Relaxed structures from a DFT study of a free-standing (101) film of 8 cation layers cut from polar orthorhombic (Pca21) ZrO2; polar axis c, with 3 H2O taken up on each face and 1 × (H⁺ taken off on the positive face and H⁺ added on the negative face) per 37 Å² cell

They can include metastable forms, forms that only their symmetry keeps from distorting, and reference structures, such as a clean host or a free molecule. Many lattices were held, and may come from another functional. Learned potentials proposed many of the starting structures, and made any amorphous part.

A film (12 H, 38 O and 16 Zr atoms), relaxed in r2SCAN+rVV10:
66
Lattice="5.0622 0 0 0 7.3253 0 0 0 32" pbc="T T F"
H 0.56 4.217 6.977
H 0.405 0.167 7.256
H 1.219 6.132 7.48
O 1.184 4.637 7.574
O 1.239 7.161 7.605
H 4.17 1.677 8.684
H 3.353 5.911 8.849
O 4.328 0.914 9.255
O 2.011 2.206 9.543
O 2.658 5.841 9.512
Zr 1.197 4.096 9.611
Zr 1.27 0.337 9.836
O 4.404 3.559 9.782
O 0.326 5.942 10.476
Zr 3.657 2.21 11.18
O 2.664 0.189 11.446
O 2.249 3.969 11.423
O 0.378 1.293 11.568
Zr 3.699 5.56 11.574
O 4.649 3.915 12.399
Zr 1.359 0.317 13.181
O 2.775 2.058 13.176
O 4.675 6.574 13.237
O 2.322 5.628 13.324
Zr 1.355 3.701 13.4
O 0.429 1.988 14.224
O 2.348 0.179 15.047
Zr 3.72 5.73 14.967
O 0.386 4.669 15.104
Zr 3.717 1.833 15.195
O 2.742 3.72 15.153
O 4.706 0.07 15.953
Zr 1.359 3.831 16.807
O 4.697 2.751 16.922
O 2.742 5.608 16.865
O 2.336 1.828 16.985
Zr 1.365 7.256 17.032
O 0.381 5.506 17.793
Zr 3.715 1.946 18.632
O 0.362 0.83 18.748
O 2.347 3.716 18.698
Zr 3.716 5.363 18.85
O 2.748 7.265 18.808
O 4.708 3.607 19.615
Zr 1.355 0.052 20.456
O 2.675 1.816 20.508
O 2.26 5.405 20.575
O 4.677 6.244 20.61
Zr 1.379 3.471 20.705
O 0.307 1.711 21.472
Zr 3.595 5.528 22.235
O 2.866 3.554 22.338
O 2.387 7.278 22.34
O 0.421 4.509 22.398
Zr 3.655 1.655 22.526
H 0.523 3.958 23.188
H 0.551 7.138 23.227
O 4.655 7.14 23.382
O 4.751 2.589 24.217
H 1.292 2.067 24.333
H 1.963 0.686 24.516
O 2.185 1.623 24.46
H 3.931 4.072 24.5
O 3.528 4.99 24.484
H 4.182 5.608 24.838
H 4.434 2.168 25.023

A film (12 H, 38 O and 16 Zr atoms), relaxed in r2SCAN+rVV10:
66
Lattice="5.0622 0 0 0 7.3253 0 0 0 32.1" pbc="T T F"
H 0.56 4.227 7.019
H 0.402 0.177 7.3
H 1.217 6.143 7.524
O 1.183 4.648 7.617
O 1.237 7.172 7.649
H 4.169 1.689 8.728
H 3.351 5.924 8.894
O 4.326 0.926 9.298
O 2.008 2.217 9.589
O 2.655 5.853 9.557
Zr 1.194 4.108 9.655
O 4.401 3.569 9.825
Zr 1.266 0.348 9.88
O 0.323 5.953 10.52
Zr 3.654 2.221 11.224
O 2.661 0.2 11.491
O 2.246 3.981 11.467
O 0.374 1.303 11.613
Zr 3.696 5.572 11.619
O 4.646 3.926 12.442
Zr 1.356 0.328 13.225
O 2.772 2.07 13.22
O 4.672 6.585 13.282
Zr 1.351 3.713 13.445
O 2.319 5.638 13.369
O 0.425 1.999 14.268
Zr 3.716 5.742 15.013
O 2.344 0.189 15.092
O 0.382 4.679 15.149
Zr 3.713 1.844 15.24
O 2.738 3.73 15.198
O 4.702 0.08 15.998
Zr 1.355 3.84 16.852
O 2.738 5.617 16.91
O 2.331 1.838 17.03
O 4.693 2.759 16.966
Zr 1.361 7.265 17.078
O 0.376 5.515 17.838
Zr 3.713 1.954 18.675
O 2.345 3.726 18.743
O 0.357 0.837 18.796
Zr 3.711 5.371 18.896
O 2.745 7.273 18.854
O 4.71 3.613 19.656
Zr 1.349 0.059 20.506
O 2.67 1.823 20.55
O 2.256 5.418 20.62
Zr 1.379 3.483 20.749
O 4.676 6.247 20.66
O 0.308 1.725 21.529
Zr 3.598 5.538 22.284
O 2.897 3.571 22.358
O 2.387 7.288 22.376
O 0.436 4.521 22.457
Zr 3.636 1.637 22.56
H 0.541 3.952 23.231
H 0.552 7.152 23.378
O 4.645 7.156 23.437
H 1.185 1.989 24.234
O 4.675 2.575 24.304
O 2.147 1.811 24.434
O 3.54 4.974 24.549
H 4.022 4.093 24.579
H 2.433 2.651 24.812
H 4.122 5.66 24.907
H 4.55 2.017 25.081

A film (12 H, 38 O and 16 Zr atoms), relaxed in r2SCAN+rVV10:
66
Lattice="5.0622 0 0 0 7.3253 0 0 0 31.9" pbc="T T F"
H 1.381 0.682 6.986
H 1.552 5.242 7.148
O 1.44 4.368 7.549
O 1.649 0.032 7.64
H 3.861 0.794 8.361
H 4.117 3.052 8.618
H 3.31 5.851 8.695
O 4.356 0.883 9.184
O 4.357 3.502 9.438
Zr 1.312 4.103 9.494
O 2.733 5.813 9.464
Zr 1.267 0.267 9.634
O 2.033 2.186 9.582
O 0.357 5.836 10.329
Zr 3.644 2.149 11.069
O 2.374 4.001 11.328
O 2.656 0.164 11.358
O 0.325 1.192 11.444
Zr 3.737 5.606 11.479
O 4.777 3.839 12.063
Zr 1.356 0.315 13.051
O 2.774 2.065 13.051
O 4.711 6.509 13.144
Zr 1.367 3.704 13.249
O 2.348 5.615 13.243
O 0.414 1.988 14.076
O 2.351 0.189 14.934
Zr 3.716 5.725 14.88
O 2.742 3.71 15.048
O 0.365 4.624 14.963
Zr 3.721 1.834 15.083
O 4.709 0.069 15.839
Zr 1.352 3.823 16.684
O 4.698 2.734 16.812
O 2.724 5.606 16.757
O 2.332 1.825 16.88
Zr 1.361 7.259 16.922
O 0.359 5.494 17.658
Zr 3.709 1.941 18.524
O 0.354 0.819 18.641
O 2.339 3.713 18.585
Zr 3.71 5.356 18.739
O 2.741 7.259 18.701
O 4.702 3.602 19.505
Zr 1.349 0.046 20.349
O 2.669 1.81 20.399
O 2.253 5.399 20.466
O 4.673 6.235 20.498
Zr 1.374 3.464 20.596
O 0.3 1.705 21.362
Zr 3.59 5.52 22.122
O 2.861 3.547 22.228
O 2.383 7.271 22.231
O 0.416 4.501 22.288
Zr 3.65 1.647 22.418
H 0.517 3.949 23.078
H 0.548 7.13 23.115
O 4.652 7.132 23.269
O 4.747 2.581 24.107
H 1.288 2.058 24.225
H 1.959 0.678 24.407
O 2.181 1.615 24.353
H 3.926 4.068 24.391
O 3.523 4.986 24.374
H 4.18 5.605 24.722
H 4.43 2.162 24.914
